Relaxed structures from a DFT study of SiMe2(NMe2)2 adsorbed on bare Mo(110)

They can include metastable forms and reference structures, such as a clean host or a free molecule. Learned potentials proposed many of the starting structures, and made any amorphous part.

A slab (C6H18Mo64N2Si), relaxed in r2SCAN+rVV10 with the first 32 atoms held:
91
Lattice="10.8912 0 0 -3.6304 10.2683 0 0 0 28" pbc="T T F"
Mo 0.908 1.284 5
Mo 3.63 1.284 5
Mo 6.353 1.284 5
Mo 9.076 1.284 5
Mo 0 3.851 5
Mo 2.723 3.851 5
Mo 5.446 3.851 5
Mo 8.168 3.851 5
Mo -0.908 6.418 5
Mo 1.815 6.418 5
Mo 4.538 6.418 5
Mo 7.261 6.418 5
Mo -1.815 8.985 5
Mo 0.908 8.985 5
Mo 3.63 8.985 5
Mo 6.353 8.985 5
Mo 0 0 7.223
Mo 2.723 0 7.223
Mo 5.446 0 7.223
Mo 8.168 0 7.223
Mo -0.908 2.567 7.223
Mo 1.815 2.567 7.223
Mo 4.538 2.567 7.223
Mo 7.261 2.567 7.223
Mo -1.815 5.134 7.223
Mo 0.908 5.134 7.223
Mo 3.63 5.134 7.223
Mo 6.353 5.134 7.223
Mo -2.723 7.701 7.223
Mo 0 7.701 7.223
Mo 2.723 7.701 7.223
Mo 5.446 7.701 7.223
Mo 0.909 1.286 9.445
Mo 9.076 1.283 9.447
Mo 8.169 3.849 9.443
Mo 5.443 3.853 9.449
Mo -0.911 6.42 9.449
Mo 0.91 8.983 9.448
Mo 3.615 1.298 9.469
Mo 6.336 1.294 9.461
Mo 0.02 3.838 9.457
Mo 2.741 3.838 9.47
Mo 1.814 6.416 9.451
Mo 4.534 6.416 9.452
Mo 7.258 6.416 9.458
Mo -1.815 8.983 9.454
Mo 3.629 8.985 9.451
Mo 6.355 8.985 9.459
Mo -0.936 10.238 11.544
Mo 7.285 2.574 11.56
Mo 9.979 2.56 11.556
Mo -1.818 5.144 11.583
Mo 0.896 5.142 11.554
Mo 3.648 5.146 11.596
Mo 6.367 5.156 11.564
Mo -2.718 7.69 11.597
Mo -0.005 7.693 11.591
Mo 2.72 7.707 11.579
Mo 5.442 7.712 11.597
Mo 1.828 10.245 11.58
Mo 4.547 10.26 11.588
Mo 7.242 10.261 11.584
Mo 1.822 2.559 11.741
Mo 4.529 2.573 11.698
H 5.76 0.467 13.909
H 3.109 5.502 13.937
N 4.764 2.326 14.059
H 6.874 2.447 14.089
H 4 0.332 14.164
N 1.757 2.593 14.161
H 6.055 4.016 14.235
H 0.931 4.568 14.217
H 0.34 1.038 14.277
H -0.248 3.255 14.277
H 2.004 0.482 14.407
C 4.888 0.899 14.436
C 6.015 2.971 14.536
C 0.738 3.574 14.627
C 1.32 1.278 14.7
Si 3.344 3.125 14.827
C 3.482 4.978 14.832
H 4.506 5.311 15.004
H 5.088 0.78 15.508
H 6.118 2.887 15.627
H 0.716 3.635 15.725
H 2.873 5.359 15.66
H 1.235 1.306 15.793
C 3.376 2.619 16.637
H 3.355 1.543 16.812
H 4.275 3.017 17.115
H 2.524 3.055 17.163

A slab (C6H18Mo64N2Si), relaxed in r2SCAN+rVV10 with the first 32 atoms held:
91
Lattice="10.8912 0 0 -3.6304 10.2683 0 0 0 28" pbc="T T F"
Mo 0.908 1.284 5
Mo 3.63 1.284 5
Mo 6.353 1.284 5
Mo 9.076 1.284 5
Mo 0 3.851 5
Mo 2.723 3.851 5
Mo 5.446 3.851 5
Mo 8.168 3.851 5
Mo -0.908 6.418 5
Mo 1.815 6.418 5
Mo 4.538 6.418 5
Mo 7.261 6.418 5
Mo -1.815 8.985 5
Mo 0.908 8.985 5
Mo 3.63 8.985 5
Mo 6.353 8.985 5
Mo 0 0 7.223
Mo 2.723 0 7.223
Mo 5.446 0 7.223
Mo 8.168 0 7.223
Mo -0.908 2.567 7.223
Mo 1.815 2.567 7.223
Mo 4.538 2.567 7.223
Mo 7.261 2.567 7.223
Mo -1.815 5.134 7.223
Mo 0.908 5.134 7.223
Mo 3.63 5.134 7.223
Mo 6.353 5.134 7.223
Mo -2.723 7.701 7.223
Mo 0 7.701 7.223
Mo 2.723 7.701 7.223
Mo 5.446 7.701 7.223
Mo 0.905 1.285 9.449
Mo 6.35 1.281 9.446
Mo 2.724 3.849 9.442
Mo 5.445 3.85 9.446
Mo 6.356 8.982 9.449
Mo 3.649 1.269 9.457
Mo 9.078 1.283 9.453
Mo 8.168 3.849 9.459
Mo 0 3.853 9.457
Mo -0.909 6.421 9.453
Mo 1.812 6.42 9.45
Mo 4.523 6.43 9.461
Mo 7.26 6.418 9.451
Mo -1.813 8.986 9.452
Mo 0.925 8.972 9.47
Mo 3.612 8.994 9.47
Mo 8.191 0.034 11.544
Mo 0.007 0.005 11.593
Mo 2.711 0.006 11.557
Mo -0.896 2.566 11.596
Mo 1.807 2.562 11.582
Mo 4.542 2.574 11.557
Mo 7.262 2.587 11.581
Mo 0.892 5.112 11.561
Mo 3.63 5.108 11.559
Mo 6.362 5.128 11.588
Mo 9.064 5.134 11.596
Mo -0.01 7.683 11.598
Mo 5.47 7.695 11.582
Mo 8.161 7.701 11.58
Mo 5.454 0.001 11.738
Mo 2.719 7.704 11.698
H -0.12 7.231 13.937
H 5.056 7.15 13.97
H 3.464 5.506 14.111
N 2.988 7.567 14.077
N 5.44 0.077 14.15
H 3.317 0.343 14.223
H 6.535 1.876 14.234
H 4.676 8.875 14.179
H 4.264 1.828 14.286
H 1.73 5.851 14.273
H 7.54 0.436 14.366
C 4.384 7.868 14.473
C 4.225 0.789 14.632
C 2.725 6.186 14.561
C 6.587 0.871 14.665
C 0.102 7.877 14.804
Si 1.782 8.673 14.826
H -0.71 8.598 14.882
H 4.534 7.741 15.553
H 4.172 0.791 15.731
H 2.843 6.118 15.652
H 0.035 7.211 15.672
H 6.551 0.958 15.758
C 2.251 8.825 16.639
H 3.24 9.245 16.821
H 2.216 7.841 17.113
H 1.526 9.45 17.166

A slab (C6H18Mo64N2Si), relaxed in r2SCAN+rVV10 with the first 32 atoms held:
91
Lattice="10.8912 0 0 -3.6304 10.2683 0 0 0 28" pbc="T T F"
Mo 0.908 1.284 5
Mo 3.63 1.284 5
Mo 6.353 1.284 5
Mo 9.076 1.284 5
Mo 0 3.851 5
Mo 2.723 3.851 5
Mo 5.446 3.851 5
Mo 8.168 3.851 5
Mo -0.908 6.418 5
Mo 1.815 6.418 5
Mo 4.538 6.418 5
Mo 7.261 6.418 5
Mo -1.815 8.985 5
Mo 0.908 8.985 5
Mo 3.63 8.985 5
Mo 6.353 8.985 5
Mo 0 0 7.223
Mo 2.723 0 7.223
Mo 5.446 0 7.223
Mo 8.168 0 7.223
Mo -0.908 2.567 7.223
Mo 1.815 2.567 7.223
Mo 4.538 2.567 7.223
Mo 7.261 2.567 7.223
Mo -1.815 5.134 7.223
Mo 0.908 5.134 7.223
Mo 3.63 5.134 7.223
Mo 6.353 5.134 7.223
Mo -2.723 7.701 7.223
Mo 0 7.701 7.223
Mo 2.723 7.701 7.223
Mo 5.446 7.701 7.223
Mo 6.354 1.283 9.445
Mo 5.445 3.849 9.449
Mo 8.168 3.851 9.442
Mo -0.907 6.416 9.444
Mo 7.262 6.418 9.449
Mo 0.911 8.982 9.441
Mo 0.902 1.287 9.457
Mo 3.614 1.294 9.458
Mo 9.093 1.272 9.468
Mo 0.016 3.838 9.468
Mo 2.721 3.847 9.451
Mo 1.812 6.417 9.457
Mo 4.538 6.418 9.459
Mo -1.831 8.996 9.458
Mo 3.63 8.987 9.457
Mo 6.356 8.987 9.45
Mo -0.897 10.261 11.547
Mo 4.543 2.57 11.578
Mo 7.238 2.572 11.566
Mo 9.977 2.57 11.585
Mo 3.647 5.145 11.567
Mo 6.364 5.127 11.598
Mo 0.906 5.152 11.577
Mo 9.063 5.153 11.566
Mo 0.008 7.703 11.581
Mo 2.718 7.705 11.595
Mo 5.441 7.683 11.569
Mo 8.167 7.696 11.576
Mo 1.816 10.261 11.583
Mo 4.522 10.262 11.576
Mo 0.018 0.003 11.726
Mo 1.818 2.549 11.725
H 9.292 3.064 13.721
N 0.017 0.015 14.117
H 8.781 0.229 14.139
N 1.791 2.57 14.114
H 0.833 4.481 14.112
H 3.9 2.621 14.214
H -2.908 8.295 14.213
H 2.602 4.511 14.268
H 5.755 8.835 14.288
H 3.216 1.006 14.404
H -1.641 9.509 14.384
C 1.694 3.984 14.571
C 5.928 9.871 14.59
C 3.072 2.055 14.661
C 9.722 2.736 14.688
C -2.669 9.271 14.654
Si 0.355 1.675 14.75
H 8.909 2.217 15.201
H -0.973 3.66 15.238
H 3.119 2.187 15.749
H 1.6 4.051 15.664
H -2.762 9.183 15.744
H 5.845 9.934 15.685
C 0.691 1.445 16.588
H 1.566 0.836 16.814
H -0.169 0.98 17.074
H 0.835 2.416 17.068

A slab (C6H18Mo64N2Si), relaxed in r2SCAN+rVV10 with the first 32 atoms held:
91
Lattice="10.8912 0 0 -3.6304 10.2683 0 0 0 28" pbc="T T F"
Mo 0.908 1.284 5
Mo 3.63 1.284 5
Mo 6.353 1.284 5
Mo 9.076 1.284 5
Mo 0 3.851 5
Mo 2.723 3.851 5
Mo 5.446 3.851 5
Mo 8.168 3.851 5
Mo -0.908 6.418 5
Mo 1.815 6.418 5
Mo 4.538 6.418 5
Mo 7.261 6.418 5
Mo -1.815 8.985 5
Mo 0.908 8.985 5
Mo 3.63 8.985 5
Mo 6.353 8.985 5
Mo 0 0 7.223
Mo 2.723 0 7.223
Mo 5.446 0 7.223
Mo 8.168 0 7.223
Mo -0.908 2.567 7.223
Mo 1.815 2.567 7.223
Mo 4.538 2.567 7.223
Mo 7.261 2.567 7.223
Mo -1.815 5.134 7.223
Mo 0.908 5.134 7.223
Mo 3.63 5.134 7.223
Mo 6.353 5.134 7.223
Mo -2.723 7.701 7.223
Mo 0 7.701 7.223
Mo 2.723 7.701 7.223
Mo 5.446 7.701 7.223
Mo 0.906 1.283 9.445
Mo 6.366 1.275 9.447
Mo 8.175 3.866 9.436
Mo 0.892 8.967 9.416
Mo 3.612 8.993 9.446
Mo 3.635 1.274 9.455
Mo 9.081 1.278 9.481
Mo -0.001 3.848 9.455
Mo 2.721 3.852 9.454
Mo 5.449 3.855 9.461
Mo -0.907 6.415 9.453
Mo 1.819 6.412 9.456
Mo 4.541 6.421 9.452
Mo 7.265 6.416 9.458
Mo -1.828 8.992 9.461
Mo 6.34 8.994 9.47
Mo 2.771 0.013 11.552
Mo 5.49 0.014 11.602
Mo -0.891 2.57 11.596
Mo 1.817 2.583 11.57
Mo 4.476 2.632 11.573
Mo 7.237 2.554 11.612
Mo 3.634 5.133 11.603
Mo 6.344 5.113 11.591
Mo 9.069 5.121 11.581
Mo 0.905 5.151 11.589
Mo -2.691 7.666 11.589
Mo 0.026 7.705 11.572
Mo 2.731 7.722 11.576
Mo 5.416 7.692 11.563
Mo -3.615 10.252 11.698
Mo 8.202 0.029 11.768
C 6.73 0.945 13.375
H 5.62 0.662 13.506
H 6.705 2.064 13.585
H -2.089 8.13 13.835
N -3.218 9.923 13.927
Si 9.532 0.195 14.049
H 7.019 7.906 14.027
H -0.731 2.658 14.142
H 2.459 0.125 14.184
H 3.842 8.396 14.169
H 7.124 0.557 14.322
H 1.355 1.513 14.301
C 7.876 8.525 14.311
C 1.472 0.459 14.547
C 9.655 1.932 14.799
H 8.654 2.324 14.985
C 4.278 8.395 15.172
H 4.768 7.419 15.318
N 5.197 9.5 15.322
H -2.867 8.415 15.393
H 1.469 0.338 15.639
H -0.689 1.957 15.746
H 3.461 8.465 15.903
C 5.724 9.563 16.673
H 10.103 0.081 16.773
H 6.194 8.612 16.965
H 4.926 9.766 17.4

A slab (C6H18Mo64N2Si), relaxed in rev-vdW-DF2 with the first 32 atoms held:
91
Lattice="10.9054 0 0 -3.6351 10.2817 0 0 0 28.0364" pbc="T T F"
Mo 0.909 1.286 5.007
Mo 3.635 1.286 5.007
Mo 6.361 1.286 5.007
Mo 9.088 1.286 5.007
Mo 0 3.856 5.007
Mo 2.727 3.856 5.007
Mo 5.453 3.856 5.007
Mo 8.179 3.856 5.007
Mo -0.909 6.426 5.007
Mo 1.817 6.426 5.007
Mo 4.544 6.426 5.007
Mo 7.27 6.426 5.007
Mo -1.817 8.997 5.007
Mo 0.909 8.997 5.007
Mo 3.635 8.997 5.007
Mo 6.361 8.997 5.007
Mo 0 0 7.232
Mo 2.727 0 7.232
Mo 5.453 0 7.232
Mo 8.179 0 7.232
Mo -0.909 2.57 7.232
Mo 1.817 2.57 7.232
Mo 4.544 2.57 7.232
Mo 7.27 2.57 7.232
Mo -1.817 5.141 7.232
Mo 0.909 5.141 7.232
Mo 3.635 5.141 7.232
Mo 6.361 5.141 7.232
Mo -2.727 7.711 7.232
Mo 0 7.711 7.232
Mo 2.727 7.711 7.232
Mo 5.453 7.711 7.232
Mo 0.911 1.289 9.458
Mo 3.619 1.302 9.481
Mo 6.343 1.296 9.472
Mo 9.088 1.284 9.457
Mo 0.021 3.842 9.468
Mo 2.746 3.841 9.483
Mo 5.45 3.857 9.462
Mo 8.181 3.856 9.453
Mo -0.912 6.429 9.459
Mo 1.817 6.425 9.461
Mo 4.541 6.425 9.463
Mo 7.267 6.425 9.467
Mo -1.817 8.994 9.463
Mo 0.91 8.993 9.458
Mo 3.635 8.996 9.46
Mo 6.364 8.997 9.468
Mo 7.294 2.576 11.571
Mo 9.993 2.562 11.57
Mo -1.821 5.148 11.596
Mo 0.9 5.15 11.564
Mo 3.655 5.151 11.611
Mo 6.376 5.16 11.581
Mo -2.722 7.702 11.61
Mo -0.005 7.704 11.604
Mo 2.725 7.716 11.591
Mo 5.449 7.721 11.61
Mo -0.936 10.255 11.561
Mo 1.828 10.258 11.584
Mo 4.554 10.274 11.6
Mo 7.254 10.276 11.6
Mo 4.532 2.578 11.725
Mo 1.829 2.564 11.765
H 3.112 5.536 13.919
H 5.745 0.437 13.953
N 4.773 2.322 14.088
H 6.893 2.416 14.111
H 3.968 0.332 14.187
N 1.743 2.626 14.186
H 0.937 4.621 14.229
H 0.306 1.077 14.312
H -0.266 3.313 14.282
H 6.092 4.004 14.274
H 1.978 0.504 14.44
C 4.868 0.889 14.474
C 6.036 2.95 14.57
C 0.729 3.622 14.644
C 1.297 1.312 14.735
Si 3.351 3.159 14.845
C 3.507 5.02 14.821
H 4.547 5.347 14.96
H 5.053 0.768 15.558
H 6.141 2.856 15.669
H 2.919 5.423 15.664
H 1.213 1.346 15.837
H 0.697 3.686 15.751
C 3.377 2.682 16.673
H 3.348 1.602 16.868
H 4.285 3.086 17.148
H 2.52 3.138 17.193

A slab (C6H18Mo64N2Si), relaxed in vdW-DF2 with the first 32 atoms held:
91
Lattice="11.1831 0 0 -3.7277 10.5435 0 0 0 28.7504" pbc="T T F"
Mo 0.932 1.318 5.134
Mo 3.727 1.318 5.134
Mo 6.523 1.318 5.134
Mo 9.319 1.318 5.134
Mo 0 3.954 5.134
Mo 2.796 3.954 5.134
Mo 5.592 3.954 5.134
Mo 8.387 3.954 5.134
Mo -0.932 6.59 5.134
Mo 1.864 6.59 5.134
Mo 4.66 6.59 5.134
Mo 7.456 6.59 5.134
Mo -1.864 9.226 5.134
Mo 0.932 9.226 5.134
Mo 3.727 9.226 5.134
Mo 6.523 9.226 5.134
Mo 0 0 7.417
Mo 2.796 0 7.417
Mo 5.592 0 7.417
Mo 8.387 0 7.417
Mo -0.932 2.636 7.417
Mo 1.864 2.636 7.417
Mo 4.66 2.636 7.417
Mo 7.456 2.636 7.417
Mo -1.864 5.272 7.417
Mo 0.932 5.272 7.417
Mo 3.727 5.272 7.417
Mo 6.523 5.272 7.417
Mo -2.796 7.907 7.417
Mo 0 7.907 7.417
Mo 2.796 7.907 7.417
Mo 5.592 7.907 7.417
Mo 0.935 1.324 9.711
Mo 3.712 1.338 9.732
Mo 6.504 1.33 9.716
Mo 9.319 1.316 9.7
Mo 0.02 3.941 9.714
Mo 2.812 3.935 9.731
Mo 5.588 3.951 9.712
Mo 8.389 3.956 9.698
Mo -0.936 6.592 9.703
Mo 1.861 6.592 9.703
Mo 4.656 6.59 9.706
Mo 7.451 6.587 9.71
Mo -1.861 9.224 9.707
Mo 0.935 9.223 9.702
Mo 3.731 9.224 9.703
Mo 6.528 9.228 9.711
Mo 7.474 2.642 11.864
Mo 10.24 2.629 11.868
Mo -1.865 5.279 11.892
Mo 0.928 5.285 11.864
Mo 3.743 5.291 11.881
Mo 6.537 5.288 11.884
Mo -2.792 7.898 11.904
Mo -0.001 7.902 11.902
Mo 2.794 7.912 11.893
Mo 5.588 7.916 11.905
Mo -0.947 10.512 11.863
Mo 1.871 10.524 11.871
Mo 4.664 10.537 11.896
Mo 7.437 10.533 11.887
Mo 1.87 2.627 12.047
Mo 4.648 2.649 12.038
H 5.957 0.732 14.599
H 3.299 5.544 14.557
H 0.504 0.879 14.712
N 4.799 2.516 14.739
H 6.903 2.857 14.71
N 1.783 2.581 14.772
H -0.296 3.052 14.759
H 5.944 4.335 14.826
H 0.75 4.469 14.833
H 4.235 0.443 14.856
H 2.208 0.474 14.895
C 5.068 1.085 15.131
C 1.435 1.177 15.199
C 6.015 3.304 15.165
C 0.622 3.45 15.195
Si 3.314 3.196 15.538
C 3.353 5.077 15.545
H 4.267 5.432 16.028
H 2.51 5.458 16.127
H 5.26 0.991 16.207
H 1.293 1.11 16.286
H 6.148 3.283 16.257
H 0.505 3.463 16.289
C 3.325 2.663 17.364
H 3.319 1.583 17.516
H 2.452 3.075 17.879
H 4.21 3.064 17.865

A slab (C6H18Mo64N2Si), relaxed in rev-vdW-DF2 with the first 32 atoms held:
91
Lattice="10.9054 0 0 -3.6351 10.2817 0 0 0 28.0364" pbc="T T F"
Mo 0.909 1.286 5.007
Mo 3.635 1.286 5.007
Mo 6.361 1.286 5.007
Mo 9.088 1.286 5.007
Mo 0 3.856 5.007
Mo 2.727 3.856 5.007
Mo 5.453 3.856 5.007
Mo 8.179 3.856 5.007
Mo -0.909 6.426 5.007
Mo 1.817 6.426 5.007
Mo 4.544 6.426 5.007
Mo 7.27 6.426 5.007
Mo -1.817 8.997 5.007
Mo 0.909 8.997 5.007
Mo 3.635 8.997 5.007
Mo 6.361 8.997 5.007
Mo 0 0 7.232
Mo 2.727 0 7.232
Mo 5.453 0 7.232
Mo 8.179 0 7.232
Mo -0.909 2.57 7.232
Mo 1.817 2.57 7.232
Mo 4.544 2.57 7.232
Mo 7.27 2.57 7.232
Mo -1.817 5.141 7.232
Mo 0.909 5.141 7.232
Mo 3.635 5.141 7.232
Mo 6.361 5.141 7.232
Mo -2.727 7.711 7.232
Mo 0 7.711 7.232
Mo 2.727 7.711 7.232
Mo 5.453 7.711 7.232
Mo 8.182 3.869 9.447
Mo 0.893 8.98 9.424
Mo 0.906 1.283 9.457
Mo 3.641 1.276 9.463
Mo 6.377 1.276 9.456
Mo 9.092 1.276 9.496
Mo -0.002 3.853 9.466
Mo 2.724 3.857 9.463
Mo 5.458 3.861 9.47
Mo -0.907 6.422 9.463
Mo 1.822 6.422 9.466
Mo 4.547 6.429 9.463
Mo 7.274 6.425 9.47
Mo -1.833 9.004 9.472
Mo 3.617 9.007 9.461
Mo 6.346 9.008 9.482
Mo 2.777 0.01 11.558
Mo 5.495 0.015 11.611
Mo -0.893 2.577 11.601
Mo 1.817 2.587 11.588
Mo 4.481 2.633 11.578
Mo 7.245 2.554 11.63
Mo 3.636 5.144 11.615
Mo 6.356 5.115 11.607
Mo 9.081 5.126 11.598
Mo 0.906 5.155 11.603
Mo -2.705 7.675 11.589
Mo 0.023 7.714 11.585
Mo 2.73 7.728 11.586
Mo 5.427 7.704 11.586
Mo -3.606 10.274 11.733
Mo 8.223 0.027 11.784
C 6.742 0.917 13.39
H 5.624 0.639 13.527
H 6.733 2.036 13.63
H 7.274 7.92 13.995
H 4.418 7.979 14.024
N -3.163 10.002 13.96
Si 9.564 0.175 14.087
H -1.874 8.32 14.071
H -0.913 2.672 14.195
H 2.489 0.316 14.27
H 7.156 0.475 14.314
H 1.302 1.653 14.303
C -2.886 8.627 14.409
C 1.468 0.606 14.592
C 9.601 1.902 14.889
C 4.657 8.114 15.097
H 8.584 2.218 15.165
N 5.231 9.424 15.328
H 5.336 7.289 15.4
H -2.92 8.539 15.511
H 1.426 0.521 15.696
H 3.711 7.989 15.659
H -0.676 1.957 15.792
C 5.475 9.639 16.748
H 9.522 0.355 16.941
H 6.183 8.891 17.162
H 4.534 9.546 17.322

A slab (C6H18Mo64N2Si), relaxed in vdW-DF2 with the first 32 atoms held:
91
Lattice="11.1831 0 0 -3.7277 10.5435 0 0 0 28.7504" pbc="T T F"
Mo 0.932 1.318 5.134
Mo 3.727 1.318 5.134
Mo 6.523 1.318 5.134
Mo 9.319 1.318 5.134
Mo 0 3.954 5.134
Mo 2.796 3.954 5.134
Mo 5.592 3.954 5.134
Mo 8.387 3.954 5.134
Mo -0.932 6.59 5.134
Mo 1.864 6.59 5.134
Mo 4.66 6.59 5.134
Mo 7.456 6.59 5.134
Mo -1.864 9.226 5.134
Mo 0.932 9.226 5.134
Mo 3.727 9.226 5.134
Mo 6.523 9.226 5.134
Mo 0 0 7.417
Mo 2.796 0 7.417
Mo 5.592 0 7.417
Mo 8.387 0 7.417
Mo -0.932 2.636 7.417
Mo 1.864 2.636 7.417
Mo 4.66 2.636 7.417
Mo 7.456 2.636 7.417
Mo -1.864 5.272 7.417
Mo 0.932 5.272 7.417
Mo 3.727 5.272 7.417
Mo 6.523 5.272 7.417
Mo -2.796 7.907 7.417
Mo 0 7.907 7.417
Mo 2.796 7.907 7.417
Mo 5.592 7.907 7.417
Mo 0.929 1.312 9.706
Mo 3.737 1.306 9.704
Mo 6.544 1.3 9.713
Mo -0.004 3.953 9.707
Mo 2.791 3.954 9.703
Mo 5.593 3.96 9.708
Mo 8.384 3.962 9.702
Mo -0.927 6.582 9.702
Mo 1.869 6.587 9.707
Mo 4.665 6.592 9.704
Mo 7.462 6.588 9.711
Mo -1.884 9.24 9.718
Mo 0.916 9.208 9.666
Mo 3.708 9.238 9.707
Mo 6.5 9.249 9.736
Mo 9.331 1.295 9.751
Mo 2.849 0.007 11.841
Mo 5.643 0.01 11.914
Mo -0.909 2.649 11.878
Mo 7.435 2.64 11.911
Mo 1.864 2.653 11.88
Mo 4.601 2.704 11.863
Mo 0.929 5.29 11.897
Mo 3.733 5.273 11.905
Mo 6.523 5.251 11.899
Mo 9.318 5.264 11.898
Mo -2.778 7.875 11.856
Mo 0.017 7.909 11.879
Mo 2.798 7.927 11.874
Mo 5.567 7.905 11.879
Mo 0.02 0.001 12.104
Mo 8.446 0.027 12.146
H 5.726 0.598 13.946
C 6.831 0.815 13.867
H 6.898 1.883 14.152
H 4.762 8.016 14.403
N -3.247 10.347 14.453
Si 9.8 0.097 14.575
H 7.741 8.214 14.572
H 7.237 0.249 14.706
H 1.128 1.827 14.739
H -1.779 8.821 14.709
H 2.422 0.621 14.802
H 9.996 2.616 14.796
C -2.821 9.012 14.984
C 1.382 0.825 15.079
C 9.672 1.803 15.453
C 4.963 8.138 15.471
H 8.635 2.006 15.729
H 5.7 7.373 15.767
N 5.421 9.5 15.761
H 4.026 7.92 16.003
H -2.905 8.981 16.078
H 1.306 0.789 16.174
H 10.275 1.863 16.363
C 5.591 9.682 17.216
H 9.644 0.147 17.458
H 6.33 8.977 17.627
H 4.641 9.5 17.736
